Relaxed structures from a DFT study of an O vacancy near the interface of amorphous SiO2 on amorphous InGaZnO4

They can include metastable forms and reference structures, such as a clean host or a free molecule. Learned potentials proposed many of the starting structures, and made any amorphous part.

A reaction's end (Ga20H2In20O149Si35Zn20), relaxed in r2SCAN:
246
Lattice="11 0 0 0 11 0 0 0 26.3236" pbc="T T T"
O 4.795 10.305 0.037
Si 9.349 10.085 0.109
O 7.659 9.986 0.177
O 9.819 0.553 0.432
O 6.781 1.903 0.422
O 1.564 7.502 0.497
Zn 8.889 2.148 0.591
O 4.691 3.742 0.578
Zn 0.484 5.803 0.591
Ga 6.314 0.17 0.729
O 2.199 2.535 0.736
O 2.146 10.464 0.8
In 5.421 5.809 0.911
O 9.577 6.032 0.998
O 6.666 7.48 1.135
O 10.021 9.04 1.18
In 8.648 7.57 1.912
Ga 0.92 8.723 1.902
Zn 3.021 3.904 1.984
In 1.91 1.022 2.188
O 9.079 3.239 2.167
O 1.089 4.753 2.202
O 6.061 10.811 2.489
O 4.309 5.423 2.666
Zn 4.621 9.401 2.672
O 2.703 8.473 2.821
Ga 10.716 3.627 2.856
O 10.963 7.487 3.089
O 0.736 10.266 3.132
O 6.027 2.871 3.175
O 0.484 2.038 3.348
O 3.517 10.95 3.326
Zn 7.876 2.478 3.43
O 3.171 2.561 3.45
Zn 3.675 7.013 3.722
O 8.172 8.566 3.682
Ga 5.563 4.539 3.78
O 7.026 5.658 3.89
Zn 0.806 5.923 3.909
Zn 7.407 10.307 3.853
In 5.032 1.242 4.003
Ga 2.252 9.858 4.138
O 8.563 0.843 4.227
O 5.138 8.251 4.224
O 10.377 4.534 4.495
In 10.645 0.62 4.658
Zn 6.841 7.433 4.843
In 9.972 8.196 4.796
O 2.43 6.166 4.939
Ga 2.542 2.233 5.162
In 8.417 4.937 5.327
O 6.173 10.934 5.277
O 1.751 0.58 5.407
O 4.781 4.618 5.453
O 7.276 3.173 5.627
O 2.673 9.039 5.695
O 10.574 9.858 5.787
O 4.245 1.922 5.937
O 8.614 6.951 5.855
Zn 5.027 9.371 5.926
O 0.223 7.005 6.096
O 10.09 1.852 6.327
O 1.842 3.584 6.255
Zn 10.848 3.647 6.32
Ga 3.147 4.974 6.263
In 7.897 1.223 6.354
Ga 1.936 7.539 6.478
Ga 5.625 3.499 6.725
O 6.196 7.97 6.864
O 9.415 4.758 7.274
In 1.981 10.5 7.25
O 3.191 6.454 7.394
Ga 9.988 6.614 7.465
O 8.114 10.492 7.52
O 6.119 1.836 7.639
Zn 9.993 9.833 7.649
O 4.24 10.161 7.567
Ga 4.489 0.982 7.671
O 6.467 4.891 7.776
O 3.955 3.938 7.9
Ga 7.493 8.777 7.904
Zn 5.274 6.613 7.974
O 1.592 8.605 8.148
O 2.735 1.274 8.273
Zn 10.351 1.659 8.343
O 9.208 8.1 8.285
O 8.47 2.217 8.483
Ga 2.392 3.062 8.493
O 0.305 10.98 8.474
Ga 7.933 4.027 8.594
O 0.394 6.121 8.714
O 0.551 3.234 8.776
Ga 6.834 1.443 9.409
In 2.254 6.984 9.377
O 4.374 7.617 9.463
Ga 10.767 4.682 9.638
O 6.828 9.02 9.625
O 5.031 0.706 9.708
In 4.763 9.612 9.718
Zn 4.896 4.213 9.802
O 8.93 4.956 9.865
O 6.612 3.232 10.037
Zn 0.897 9.663 9.976
O 3.17 3.091 10.28
O 3.37 5.63 10.598
O 6.181 5.878 10.691
O 2.827 10.107 10.712
O 10.259 10.313 10.841
O 7.587 0.65 10.918
In 3.108 1.128 10.872
In 8.327 9.584 10.928
O 1.352 8.015 11.083
Ga 7.944 5.86 11.166
O 0.458 4.975 11.338
Ga 4.714 6.789 11.251
O 9.691 2.506 11.393
Zn 2.309 4.292 11.535
O 8.931 7.33 11.659
Ga 10.513 0.897 11.771
O 1.227 1.57 11.862
In 7.672 2.575 11.866
O 4.754 8.537 12.001
In 0.132 6.916 12.357
Zn 10.341 3.913 12.582
O 7.857 4.613 12.558
In 2.676 8.932 12.673
O 5.729 2.7 12.842
O 7.554 9.469 12.895
O 3.58 1.202 12.982
O 4.486 5.828 13.082
O 9.914 0.073 13.398
O 2.125 6.883 13.441
O 2.449 4.171 13.479
Ga 5.751 9.148 13.51
In 6.075 4.602 13.628
Zn 8.518 7.879 13.572
O 5.884 0.139 13.677
Si 5.006 1.49 13.684
O 10.236 5.557 13.697
O 10.393 8.414 13.692
O 1.369 10.189 13.69
Zn 7.899 0.179 13.787
In 1.774 2.01 13.865
Si 3.059 5.64 13.929
O 8.162 2.077 14.06
O 10.77 2.725 14.068
Si 10.844 9.911 14.111
O 6.634 7.634 14.358
O 4.09 9.128 14.474
Si 9.434 2.555 14.974
O 4.707 2.117 15.144
Si 9.778 5.464 15.241
O 6.386 5.216 15.497
O 3.434 5.635 15.51
O 8.655 6.641 15.492
O 9.095 4.035 15.56
Si 7.002 6.678 15.64
O 10.443 10.057 15.693
O 1.785 1.804 15.845
Si 4.023 9.56 16.049
O 9.688 1.548 16.21
O 0.062 5.694 16.174
O 5.388 10.408 16.295
O 2.668 10.353 16.383
O 7.923 10.667 16.379
Si 9.517 10.996 16.618
Si 4.827 2.245 16.766
Si 2.322 0.834 16.98
Si 3.618 5.088 17.036
O 6.593 7.358 17.034
O 4.522 3.767 17.095
O 4.141 8.343 17.082
Si 6.549 0.07 17.188
O 6.303 1.679 17.173
O 3.745 1.362 17.567
O 2.12 4.84 17.611
Si 0.642 5.501 17.659
H 7.52 4.409 17.863
Si 5.222 7.466 17.902
O 4.442 6.068 18.03
O 1.296 0.755 18.221
O 9.875 10.761 18.164
O 0.734 6.996 18.284
O 10.638 4.58 18.532
H 7.537 4.704 18.545
O 6.557 10.537 18.708
Si 10.914 0.659 19.036
O 10.166 2.074 19.248
O 5.737 8.108 19.303
O 2.728 8.142 19.649
Si 1.314 7.356 19.739
Si 10.417 3.571 19.777
Si 5.926 9.627 19.89
O 3.224 3.826 20.344
O 4.418 10.042 20.326
O 1.56 5.97 20.51
O 0.296 8.323 20.547
O 0.2 10.969 20.454
Si 4.834 3.89 20.614
O 0.734 3.504 20.694
O 9.18 4.085 20.71
O 5.08 5.499 20.874
Si 3.407 8.921 20.907
Si 1.938 4.498 21.04
O 6.8 9.765 21.23
Si 0.648 9.704 21.34
O 2.231 9.702 21.686
O 4.118 7.815 21.868
O 5.058 3.102 22.046
Si 5.027 6.496 22.133
Si 8.896 3.959 22.299
O 6.547 6.955 22.384
O 7.634 3.006 22.573
O 2.113 4.682 22.631
O 10.89 9.781 22.741
O 6.125 0.838 22.814
O 8.948 8.036 22.843
Si 6.814 10.372 22.758
Si 6.177 2.436 22.998
O 10.245 3.439 23.014
O 8.594 5.408 23.022
O 8.396 10.611 23.077
Si 7.9 6.879 23.221
O 4.465 5.655 23.428
Si 9.48 9.468 23.417
O 6.151 9.376 23.821
Si 3 5.09 23.902
O 5.825 2.85 24.529
Si 10.631 3.449 24.592
O 2.365 6.378 24.681
O 0.804 2.365 24.827
O 3.023 3.741 24.817
O 7.609 6.925 24.824
O 9.725 9.42 25.002
O 3.055 0.956 25.129
O 2.858 9.111 25.063
O 10.955 4.942 25.18
O 9.191 3.171 25.326
Si 2.309 2.399 25.442
In 8.743 5.27 25.636
In 6.211 8.465 25.63
Si 2.765 7.594 25.686
Si 3.192 10.497 25.887
Si 5.995 3.211 26.098
O 4.316 7.29 26.173
O 6.912 4.559 26.3

A reaction's end (Ga20H2In20O149Si35Zn20), relaxed in r2SCAN:
246
Lattice="11 0 0 0 11 0 0 0 26.3236" pbc="T T T"
Si 9.322 10.094 0.105
O 4.747 10.307 0.084
O 7.631 9.974 0.187
O 6.738 1.901 0.414
O 9.77 0.559 0.468
O 1.565 7.49 0.519
Zn 8.844 2.158 0.612
O 4.656 3.748 0.571
Zn 0.473 5.794 0.582
Ga 6.285 0.164 0.724
O 2.167 2.532 0.722
O 2.09 10.449 0.801
In 5.412 5.798 0.904
O 9.568 6.006 1.022
O 6.689 7.445 1.113
O 10.017 9.036 1.153
In 8.665 7.574 1.907
Ga 0.93 8.739 1.892
Zn 3.006 3.896 1.975
In 1.892 1.026 2.184
O 9.047 3.24 2.192
O 1.075 4.748 2.202
O 6.068 10.806 2.492
O 4.314 5.423 2.665
Zn 4.619 9.404 2.666
O 2.718 8.478 2.818
Ga 10.694 3.63 2.861
O 10.967 7.492 3.081
O 0.736 10.263 3.135
O 6.018 2.864 3.167
O 0.459 2.034 3.333
O 3.515 10.955 3.301
O 3.157 2.554 3.438
Zn 7.869 2.481 3.483
Zn 3.682 7.017 3.725
O 8.181 8.563 3.673
Ga 5.557 4.529 3.78
O 7.02 5.643 3.912
Zn 0.805 5.923 3.914
Zn 7.408 10.3 3.861
In 5.034 1.23 3.994
Ga 2.259 9.867 4.137
O 8.569 0.829 4.246
O 5.155 8.246 4.217
O 10.361 4.538 4.497
In 10.654 0.617 4.662
In 9.982 8.193 4.792
O 2.439 6.166 4.932
Zn 6.848 7.427 4.851
Ga 2.561 2.232 5.166
O 6.163 10.917 5.27
O 1.771 0.573 5.389
O 4.773 4.597 5.448
In 8.403 4.936 5.361
O 7.29 3.145 5.593
O 2.704 9.034 5.68
O 8.62 6.954 5.842
O 10.614 9.845 5.777
O 4.271 1.923 5.923
Zn 5.034 9.355 5.937
O 0.236 6.995 6.08
O 1.844 3.596 6.21
O 10.117 1.848 6.328
Zn 10.865 3.646 6.323
Ga 3.15 4.968 6.271
In 7.923 1.221 6.372
Ga 1.954 7.535 6.469
Ga 5.621 3.478 6.715
O 6.209 7.956 6.88
In 1.999 10.488 7.243
O 9.434 4.757 7.274
O 3.2 6.444 7.392
Ga 10.02 6.605 7.466
O 8.159 10.456 7.454
O 6.13 1.818 7.632
Zn 10.03 9.805 7.642
O 4.256 10.151 7.577
Ga 4.497 0.971 7.681
O 6.511 4.884 7.697
O 3.96 3.92 7.91
Ga 7.513 8.774 7.906
Zn 5.324 6.602 8.044
O 1.594 8.593 8.11
O 2.737 1.274 8.199
O 9.227 8.085 8.273
Zn 10.367 1.647 8.357
O 8.485 2.21 8.459
Ga 2.419 3.03 8.549
O 0.322 10.967 8.469
Ga 7.933 4.023 8.604
O 0.41 6.098 8.703
O 0.575 3.225 8.773
Ga 6.822 1.454 9.418
In 2.264 6.986 9.37
O 4.36 7.632 9.466
Ga 10.773 4.666 9.642
O 6.857 9.07 9.616
O 5.025 0.715 9.719
In 4.779 9.612 9.749
Zn 4.903 4.207 9.827
O 8.937 4.928 9.888
O 6.636 3.259 9.984
Zn 0.911 9.696 9.997
O 3.198 3.05 10.312
O 6.197 5.937 10.526
O 3.405 5.604 10.568
O 2.851 10.136 10.739
O 7.614 0.672 10.889
O 10.279 10.359 10.851
O 1.329 8.026 11.018
In 8.343 9.62 10.957
In 3.186 1.133 11.053
Ga 7.905 5.83 11.193
O 0.501 4.972 11.316
Ga 4.744 6.755 11.273
O 9.762 2.504 11.395
Zn 2.347 4.294 11.552
O 8.914 7.303 11.652
Ga 10.581 0.902 11.846
In 7.738 2.598 11.848
O 1.286 1.612 11.961
O 4.784 8.521 11.987
In 0.104 6.915 12.309
O 5.722 2.585 12.591
Zn 10.476 3.865 12.598
O 7.71 4.614 12.577
In 2.701 8.898 12.659
O 7.562 9.463 12.895
O 4.511 5.758 13.071
O 3.621 1.209 13.165
O 2.131 6.872 13.282
O 9.928 0.043 13.419
O 2.446 4.192 13.498
Ga 5.743 9.147 13.55
Zn 8.498 7.857 13.577
O 1.383 10.153 13.604
O 5.914 0.113 13.734
Si 5.125 1.516 13.698
O 10.239 5.508 13.657
O 10.39 8.388 13.659
In 5.969 4.344 13.761
Zn 7.926 0.145 13.854
Si 3.057 5.682 13.903
In 1.832 2.077 13.992
O 8.184 2.065 14.002
O 10.793 2.687 14.107
Si 10.885 9.871 14.091
O 6.586 7.642 14.346
O 4.051 9.065 14.458
O 5.186 2.452 15.022
Si 9.427 2.511 14.979
Si 9.732 5.438 15.191
O 8.59 6.603 15.375
O 9.085 3.999 15.546
O 6.3 5.219 15.504
O 3.277 5.884 15.483
Si 6.943 6.663 15.604
O 10.598 10.009 15.68
O 1.838 1.737 15.932
Si 4.079 9.446 16.059
O 9.655 1.457 16.17
O 10.958 5.771 16.163
O 5.571 10.062 16.216
O 2.841 10.372 16.465
O 8.107 10.382 16.459
O 3.875 3.65 16.643
Si 9.65 10.903 16.63
Si 5.155 2.51 16.793
O 6.526 1.422 16.859
Si 3.45 5.126 16.938
Si 2.607 0.892 17.043
O 6.602 7.308 17.033
O 4.091 8.198 17.077
Si 6.654 10.869 17.104
O 4.101 1.374 17.442
H 5.974 3.476 17.539
O 2.002 5.133 17.68
Si 0.483 5.641 17.673
O 4.505 5.886 17.944
Si 5.208 7.337 17.877
O 10.198 10.752 18.13
O 0.438 7.12 18.339
O 1.629 0.852 18.352
O 10.523 4.65 18.524
O 6.546 10.422 18.669
Si 0.163 0.724 19.007
O 10.311 2.097 19.116
O 5.675 8 19.295
H 5.448 3.302 19.559
O 2.578 8.138 19.623
Si 10.392 3.578 19.723
Si 1.115 7.45 19.756
Si 5.875 9.541 19.839
O 4.358 9.968 20.25
O 3.162 4.076 20.383
O 0.345 0.115 20.489
O 1.325 6.079 20.576
O 0.172 8.474 20.576
O 0.685 3.571 20.682
Si 4.744 3.927 20.666
O 9.108 3.96 20.661
O 5.279 5.444 20.912
Si 3.343 8.87 20.858
Si 1.816 4.628 21.061
O 6.7 9.707 21.222
Si 0.651 9.81 21.37
O 2.226 9.651 21.73
O 4.066 7.728 21.776
O 4.944 3.061 22.036
Si 5.037 6.48 22.118
Si 8.828 3.934 22.252
O 6.504 7.031 22.47
O 7.529 3.038 22.566
O 1.991 4.749 22.661
Si 6.738 10.355 22.727
O 6.058 0.827 22.77
O 8.961 8.058 22.83
O 10.854 9.915 22.753
O 8.568 5.422 22.909
Si 6.086 2.421 22.976
O 10.159 3.414 23.008
O 8.321 10.608 23.038
Si 7.918 6.889 23.194
O 4.413 5.628 23.384
Si 9.448 9.514 23.391
Si 2.955 5.085 23.893
O 6.083 9.413 23.852
O 5.75 2.812 24.52
Si 10.579 3.441 24.574
O 2.363 6.354 24.731
O 0.757 2.363 24.816
O 2.986 3.717 24.784
O 7.665 6.919 24.811
O 9.679 9.466 24.982
O 3.007 0.938 25.131
O 2.841 9.096 25.078
O 10.909 4.937 25.166
O 9.152 3.168 25.341
Si 2.265 2.388 25.425
In 6.235 8.441 25.613
In 8.724 5.263 25.654
Si 2.766 7.584 25.708
Si 3.156 10.486 25.898
Si 5.948 3.199 26.075
O 4.324 7.293 26.184
O 6.87 4.55 26.258

A reaction's end (Ga20H2In20O149Si35Zn20), relaxed in r2SCAN:
246
Lattice="11 0 0 0 11 0 0 0 26.3236" pbc="T T T"
Si 9.317 10.052 0.096
O 4.738 10.254 0.099
O 7.623 9.938 0.17
O 6.699 1.865 0.297
O 9.744 0.535 0.406
O 4.647 3.739 0.513
O 1.575 7.428 0.499
Zn 8.825 2.137 0.588
Zn 0.465 5.751 0.576
Ga 6.282 0.142 0.708
O 2.187 2.471 0.718
O 2.074 10.382 0.805
In 5.442 5.754 0.928
O 9.558 6.008 0.964
O 6.68 7.425 1.163
O 10.017 9.03 1.175
In 8.671 7.548 1.913
Ga 0.949 8.712 1.877
Zn 3.018 3.857 1.962
In 1.901 0.981 2.194
O 9.046 3.217 2.171
O 1.076 4.711 2.189
O 6.087 10.796 2.482
O 4.324 5.377 2.671
Zn 4.651 9.371 2.69
O 2.729 8.439 2.822
Ga 10.692 3.601 2.854
O 10.971 7.462 3.071
O 0.75 10.229 3.144
O 6.02 2.839 3.157
O 0.446 1.999 3.305
O 3.529 10.915 3.304
O 3.151 2.523 3.435
Zn 7.875 2.477 3.479
Zn 3.691 6.977 3.732
O 8.188 8.549 3.675
Ga 5.578 4.504 3.795
O 7.037 5.628 3.913
Zn 0.828 5.898 3.892
Zn 7.423 10.289 3.869
In 5.046 1.2 3.997
Ga 2.271 9.825 4.141
O 5.157 8.212 4.246
O 8.573 0.827 4.252
O 10.376 4.525 4.491
In 10.664 0.61 4.667
In 9.991 8.182 4.785
O 2.439 6.143 4.934
Zn 6.855 7.409 4.871
Ga 2.583 2.221 5.175
O 6.166 10.879 5.273
O 1.778 0.568 5.384
In 8.422 4.945 5.38
O 4.786 4.594 5.455
O 7.304 3.16 5.58
O 2.689 9.015 5.707
O 10.611 9.838 5.773
O 4.289 1.903 5.909
O 8.617 6.966 5.852
Zn 5.039 9.312 5.969
O 0.218 7.008 6.106
O 10.132 1.872 6.314
O 1.885 3.574 6.263
Zn 10.893 3.665 6.328
Ga 3.176 4.993 6.292
In 7.945 1.252 6.369
Ga 1.921 7.537 6.518
Ga 5.655 3.52 6.741
O 6.227 7.945 6.945
In 2.015 10.501 7.244
O 9.471 4.78 7.289
O 3.048 6.405 7.452
Ga 10.021 6.635 7.505
O 8.197 10.507 7.462
O 6.157 1.839 7.623
Zn 10.065 9.827 7.646
O 4.269 10.158 7.581
Ga 4.526 0.98 7.658
O 6.608 4.923 7.668
O 4.019 3.915 7.906
Ga 7.528 8.843 7.882
O 2.765 1.281 8.18
O 1.596 8.635 8.177
Zn 10.384 1.673 8.344
O 9.225 8.128 8.288
Zn 5.672 6.629 8.379
O 0.341 0.008 8.458
O 8.511 2.235 8.461
Ga 2.416 3.041 8.468
Ga 7.984 4.043 8.6
O 0.58 3.264 8.756
O 0.378 6.171 8.781
Ga 6.838 1.486 9.426
In 2.295 6.983 9.41
O 4.36 7.66 9.517
O 6.852 9.119 9.593
O 5.048 0.738 9.706
Ga 10.792 4.69 9.667
In 4.766 9.641 9.747
Zn 4.858 4.135 9.841
O 6.641 3.32 9.934
O 8.955 4.925 9.926
Zn 0.964 9.684 9.992
O 3.154 3.05 10.258
O 6.279 6.129 10.431
O 3.493 5.581 10.585
O 2.863 10.159 10.781
O 10.336 10.364 10.838
O 7.696 0.725 10.873
In 8.39 9.644 10.879
In 3.2 1.16 11.037
O 1.408 8.036 11.103
Ga 7.935 5.88 11.206
O 0.553 5.002 11.327
Ga 4.777 6.764 11.336
O 9.796 2.558 11.415
Zn 2.379 4.288 11.533
O 8.976 7.334 11.642
Ga 10.607 0.934 11.807
In 7.756 2.709 11.81
O 1.306 1.623 11.997
O 4.748 8.524 12.094
In 0.151 6.938 12.347
O 5.729 2.538 12.377
Zn 10.6 3.864 12.622
O 7.622 4.69 12.584
In 2.698 8.975 12.782
O 7.57 9.5 12.79
O 3.632 1.161 13.125
O 4.576 5.75 13.087
O 9.944 0.097 13.377
O 2.198 6.901 13.422
O 2.456 4.199 13.461
Zn 8.51 7.93 13.531
Zn 7.933 0.251 13.609
Si 5.147 1.585 13.592
O 10.236 5.532 13.635
Ga 5.763 9.249 13.551
O 5.964 0.175 13.689
O 10.401 8.425 13.678
O 1.36 10.181 13.841
In 5.985 4.273 13.91
Si 3.124 5.647 13.907
In 1.915 2.075 14.033
O 8.24 2.127 13.988
O 10.875 2.726 14.165
Si 10.802 9.921 14.154
O 6.668 7.813 14.411
O 4.111 9.337 14.579
O 5.17 2.591 14.832
Si 9.47 2.574 14.973
Si 9.754 5.473 15.178
O 8.671 6.682 15.415
O 9.057 4.055 15.509
O 6.357 5.364 15.55
O 3.434 5.63 15.494
Si 7.021 6.787 15.635
O 10.202 10.047 15.676
O 2.188 2.148 16.009
O 0.043 5.652 16.12
Si 4.079 9.863 16.136
O 9.732 1.587 16.223
O 5.324 10.875 16.358
O 2.734 10.638 16.573
O 7.825 10.939 16.636
Si 9.444 0.061 16.686
Si 3.594 5.172 17.042
O 6.676 7.475 17.05
Si 2.467 1.131 17.203
O 4.443 3.828 17.222
O 4.306 8.645 17.161
Si 6.445 0.349 17.407
Si 0.554 5.474 17.63
O 2.094 4.988 17.652
O 6.268 1.925 17.783
H 7.361 4.601 17.942
O 4.416 6.242 17.937
Si 5.287 7.588 17.88
O 1.204 1.075 18.207
O 3.716 1.538 18.178
O 9.956 10.746 18.179
Si 4.881 2.675 18.257
O 0.459 6.952 18.293
O 10.596 4.453 18.456
H 7.462 4.893 18.619
O 6.368 10.558 18.816
Si 10.914 0.704 19.069
O 10.003 2.013 19.375
O 5.766 8.065 19.36
O 2.52 8.065 19.581
Si 1.073 7.34 19.72
Si 10.337 3.536 19.764
Si 5.824 9.58 19.964
Si 4.723 3.732 20.443
O 3.129 4.032 20.433
O 4.287 9.876 20.399
O 0.359 10.981 20.436
O 0.09 8.358 20.502
O 1.274 5.989 20.574
O 0.671 3.456 20.661
O 9.14 4.136 20.705
O 5.353 5.229 20.735
Si 3.283 8.705 20.868
Si 1.762 4.544 21.084
Si 0.587 9.666 21.333
O 6.698 9.745 21.301
O 4.024 7.485 21.655
O 5.064 2.849 21.777
O 2.137 9.422 21.761
Si 5.033 6.253 21.956
Si 8.841 3.932 22.283
O 6.469 6.861 22.366
O 7.575 2.966 22.504
O 1.883 4.668 22.685
O 10.773 9.813 22.699
O 8.866 7.999 22.84
Si 6.715 10.318 22.83
O 6.052 0.787 22.937
Si 6.114 2.389 22.916
O 10.179 3.386 23.003
O 8.536 5.36 23.056
O 4.387 5.4 23.208
Si 7.821 6.833 23.209
O 8.291 10.558 23.164
Si 9.406 9.429 23.421
Si 2.942 4.981 23.849
O 6.035 9.298 23.858
O 5.74 2.932 24.409
Si 10.588 3.399 24.576
O 2.977 3.618 24.745
O 2.447 6.283 24.696
O 0.739 2.295 24.83
O 7.541 6.886 24.816
O 9.702 9.359 25.001
O 2.991 0.86 25.129
O 2.852 9.028 25.077
O 10.934 4.889 25.166
O 9.148 3.144 25.32
Si 2.255 2.313 25.422
In 8.717 5.245 25.603
Si 2.785 7.511 25.699
In 6.19 8.408 25.663
Si 3.147 10.416 25.905
Si 5.933 3.198 26
O 4.333 7.237 26.205
O 6.888 4.513 26.263

A reaction's end (Ga20H2In20O149Si35Zn20), relaxed in r2SCAN:
246
Lattice="11 0 0 0 11 0 0 0 26.3236" pbc="T T T"
Si 9.315 10.053 0.096
O 4.735 10.252 0.11
O 7.621 9.939 0.17
O 6.696 1.866 0.293
O 9.741 0.537 0.404
O 4.645 3.742 0.511
O 1.576 7.428 0.5
Zn 8.823 2.14 0.586
Zn 0.465 5.753 0.577
Ga 6.28 0.143 0.709
O 2.185 2.474 0.719
O 2.068 10.38 0.808
In 5.442 5.755 0.931
O 9.559 6.01 0.967
O 6.683 7.426 1.164
O 10.017 9.033 1.176
In 8.673 7.55 1.916
Ga 0.95 8.717 1.877
Zn 3.017 3.859 1.961
In 1.901 0.984 2.195
O 9.047 3.217 2.169
O 1.076 4.714 2.19
O 6.089 10.8 2.484
O 4.324 5.378 2.672
Zn 4.651 9.374 2.687
O 2.729 8.442 2.822
Ga 10.692 3.603 2.854
O 10.971 7.466 3.071
O 0.75 10.231 3.146
O 6.021 2.842 3.157
O 0.447 2.002 3.306
O 3.529 10.918 3.303
O 3.152 2.526 3.435
Zn 7.876 2.478 3.479
Zn 3.691 6.98 3.732
O 8.188 8.552 3.677
Ga 5.579 4.506 3.796
O 7.038 5.63 3.914
Zn 0.828 5.901 3.892
Zn 7.424 10.291 3.87
In 5.047 1.202 3.997
Ga 2.272 9.827 4.142
O 5.158 8.215 4.245
O 8.574 0.829 4.253
O 10.375 4.527 4.491
In 10.665 0.612 4.668
In 9.993 8.186 4.786
O 2.439 6.146 4.934
Zn 6.855 7.411 4.872
Ga 2.584 2.223 5.175
O 6.166 10.882 5.274
O 1.779 0.571 5.385
In 8.423 4.947 5.381
O 4.787 4.596 5.457
O 7.304 3.162 5.581
O 2.69 9.017 5.707
O 10.613 9.841 5.776
O 4.29 1.905 5.909
O 8.619 6.968 5.854
Zn 5.039 9.314 5.968
O 0.22 7.01 6.106
O 10.133 1.874 6.314
O 1.886 3.577 6.263
Zn 10.895 3.668 6.327
Ga 3.176 4.995 6.292
In 7.946 1.254 6.369
Ga 1.922 7.539 6.518
Ga 5.656 3.521 6.742
O 6.227 7.946 6.944
In 2.016 10.503 7.244
O 9.472 4.782 7.289
O 3.048 6.407 7.452
Ga 10.021 6.637 7.505
O 8.197 10.509 7.462
O 6.158 1.84 7.624
Zn 10.065 9.83 7.649
O 4.27 10.159 7.58
Ga 4.528 0.981 7.657
O 6.609 4.924 7.67
O 4.02 3.917 7.907
Ga 7.529 8.844 7.881
O 2.767 1.282 8.181
O 1.598 8.636 8.178
Zn 10.386 1.675 8.344
O 9.226 8.13 8.289
Zn 5.673 6.63 8.379
O 0.343 0.01 8.459
O 8.512 2.235 8.462
Ga 2.418 3.043 8.469
Ga 7.984 4.043 8.601
O 0.582 3.266 8.755
O 0.378 6.173 8.781
Ga 6.84 1.484 9.427
In 2.297 6.983 9.411
O 4.362 7.659 9.517
O 6.852 9.117 9.592
O 5.05 0.737 9.706
Ga 10.793 4.691 9.666
In 4.767 9.641 9.745
Zn 4.86 4.136 9.842
O 6.643 3.319 9.935
O 8.957 4.926 9.927
Zn 0.966 9.682 9.991
O 3.156 3.051 10.259
O 6.279 6.128 10.433
O 3.494 5.581 10.586
O 2.865 10.157 10.781
O 10.336 10.36 10.836
O 7.698 0.722 10.875
In 8.391 9.637 10.879
In 3.201 1.159 11.035
O 1.41 8.036 11.104
Ga 7.936 5.879 11.207
O 0.556 5.001 11.325
Ga 4.778 6.764 11.338
O 9.797 2.556 11.412
Zn 2.383 4.288 11.535
O 8.976 7.333 11.645
Ga 10.607 0.93 11.803
In 7.758 2.708 11.81
O 1.307 1.62 11.994
O 4.748 8.521 12.098
In 0.152 6.937 12.346
O 5.73 2.537 12.378
Zn 10.606 3.859 12.619
O 7.622 4.689 12.585
In 2.698 8.975 12.783
O 7.569 9.494 12.79
O 3.634 1.159 13.123
O 4.576 5.749 13.089
O 9.944 0.095 13.373
O 2.199 6.901 13.422
O 2.456 4.198 13.463
Zn 8.51 7.928 13.537
Zn 7.934 0.248 13.601
Si 5.147 1.583 13.592
O 10.238 5.528 13.63
Ga 5.763 9.247 13.554
O 5.966 0.173 13.687
O 10.402 8.423 13.677
O 1.359 10.182 13.843
In 5.986 4.271 13.912
Si 3.124 5.647 13.909
In 1.915 2.07 14.032
O 8.241 2.124 13.986
O 10.877 2.722 14.163
Si 10.801 9.919 14.153
O 6.668 7.825 14.434
O 4.11 9.342 14.579
O 5.169 2.588 14.832
Si 9.471 2.571 14.971
Si 9.757 5.469 15.173
O 8.673 6.678 15.409
O 9.06 4.052 15.507
O 6.355 5.363 15.549
O 3.43 5.634 15.497
Si 7.025 6.782 15.642
O 10.196 10.045 15.673
O 2.191 2.136 16.008
O 0.046 5.65 16.115
Si 4.085 9.862 16.137
O 9.733 1.584 16.221
O 5.322 10.884 16.358
O 2.737 10.627 16.586
O 7.823 10.939 16.643
Si 9.442 0.06 16.686
Si 3.591 5.175 17.045
O 6.693 7.446 17.074
Si 2.47 1.125 17.205
O 4.439 3.83 17.221
O 4.33 8.64 17.152
Si 6.443 0.355 17.41
Si 0.551 5.474 17.627
O 2.091 4.99 17.655
O 6.27 1.932 17.786
O 4.413 6.243 17.944
Si 5.296 7.581 17.886
O 1.206 1.073 18.209
O 3.719 1.539 18.18
O 9.958 10.744 18.176
Si 4.88 2.678 18.256
O 0.452 6.953 18.288
O 10.588 4.455 18.45
O 6.359 10.563 18.819
Si 10.915 0.702 19.067
O 10.006 2.013 19.372
O 5.765 8.068 19.367
O 2.513 8.069 19.573
Si 1.067 7.343 19.715
Si 10.336 3.537 19.759
Si 5.817 9.585 19.967
Si 4.726 3.738 20.442
O 3.134 4.043 20.435
O 4.279 9.877 20.401
O 0.355 10.978 20.435
O 0.081 8.358 20.498
O 1.271 5.993 20.569
O 0.673 3.462 20.654
O 9.137 4.133 20.7
O 5.362 5.232 20.734
Si 3.276 8.702 20.864
Si 1.762 4.55 21.082
Si 0.582 9.663 21.333
O 6.69 9.753 21.305
O 4.018 7.481 21.647
O 5.072 2.851 21.773
O 2.129 9.41 21.762
Si 5.032 6.254 21.954
H 1.963 1.607 22.19
H 2.66 1.368 22.287
Si 8.842 3.932 22.279
O 6.463 6.868 22.37
O 7.581 2.96 22.504
O 1.877 4.678 22.683
O 10.767 9.815 22.698
O 8.862 8.001 22.839
Si 6.709 10.321 22.835
O 6.046 0.79 22.946
Si 6.117 2.393 22.917
O 10.182 3.39 23
O 8.533 5.361 23.047
O 4.384 5.399 23.203
Si 7.818 6.833 23.207
O 8.285 10.559 23.168
Si 9.401 9.43 23.422
Si 2.94 4.981 23.847
O 6.028 9.302 23.863
O 5.742 2.943 24.407
Si 10.585 3.402 24.576
O 2.974 3.618 24.741
O 2.449 6.283 24.698
O 0.734 2.297 24.836
O 7.541 6.885 24.815
O 9.699 9.358 25.001
O 2.992 0.86 25.138
O 2.852 9.028 25.08
O 10.931 4.893 25.165
O 9.143 3.148 25.316
Si 2.252 2.313 25.421
In 8.716 5.247 25.606
Si 2.786 7.511 25.701
In 6.191 8.408 25.665
Si 3.145 10.415 25.91
Si 5.932 3.201 25.999
O 4.334 7.238 26.207
O 6.889 4.514 26.269
